Relaxed point defects in TaNiPt2 (Pmmn)

Each is one defect in a periodic cell, named by the atoms that it adds and removes. Nearby atoms may have rearranged, and its site needn't be the most stable one. Unless it was free, the lattice is the bulk crystal's, which may come from another functional.

One Ni vacancy (Ni15Pt32Ta16), relaxed in r2SCAN:
63
Lattice="8.8812 -5.4311 0 17.7624 0 0 -8.8812 10.8623 9.6033" pbc="T T T"
Ta 14.432 -4.073 0.746
Ta 18.873 -4.099 0.726
Ta 23.313 -4.073 0.746
Ta 9.991 -4.048 0.726
Ni 5.55 -1.358 0.812
Ni 14.433 -1.358 0.812
Ni 18.873 -1.358 0.794
Pt 7.781 -2.707 1.553
Pt 12.202 -2.707 1.553
Pt 16.652 -2.712 1.56
Pt 21.093 -2.712 1.56
Pt 3.33 -0.004 1.56
Pt 7.781 -0.008 1.553
Pt 12.202 -0.008 1.553
Pt 16.652 -0.004 1.56
Pt 5.544 0.004 3.247
Pt 9.991 0.003 3.231
Pt 14.438 0.004 3.247
Pt 18.873 0.009 3.229
Pt 1.11 2.713 3.231
Pt 5.557 2.712 3.247
Pt 9.991 2.707 3.229
Pt 14.426 2.712 3.247
Ni 3.33 1.361 4
Ni 7.771 1.355 4
Ni 12.211 1.355 4
Ni 16.653 1.361 4
Ta -1.102 4.073 4.053
Ta 3.323 4.073 4.053
Ta 7.776 4.073 4.063
Ta 12.207 4.073 4.063
Ta 9.991 1.35 5.524
Ta 5.551 1.358 5.544
Ta 14.432 1.358 5.544
Ta 18.873 1.366 5.524
Ni 1.11 4.073 5.605
Ni 5.546 4.073 5.61
Ni 9.991 4.073 5.586
Ni 14.437 4.073 5.61
Pt 3.333 2.72 6.367
Pt 7.776 2.722 6.359
Pt 12.207 2.722 6.359
Pt 16.65 2.72 6.367
Pt -1.113 5.427 6.367
Pt 3.333 5.427 6.367
Pt 7.776 5.425 6.359
Pt 12.207 5.425 6.359
Pt 1.11 5.439 8.041
Pt 5.563 5.433 8.048
Pt 9.991 5.43 8.039
Pt 14.42 5.433 8.048
Pt -3.319 8.145 8.048
Pt 1.11 8.147 8.039
Pt 5.539 8.145 8.048
Pt 9.991 8.138 8.041
Ni -1.107 6.794 8.81
Ni 3.327 6.794 8.81
Ni 7.774 6.784 8.81
Ni 12.208 6.784 8.81
Ta -5.549 9.505 8.866
Ta -1.088 9.505 8.89
Ta 3.308 9.505 8.89
Ta 7.769 9.505 8.866
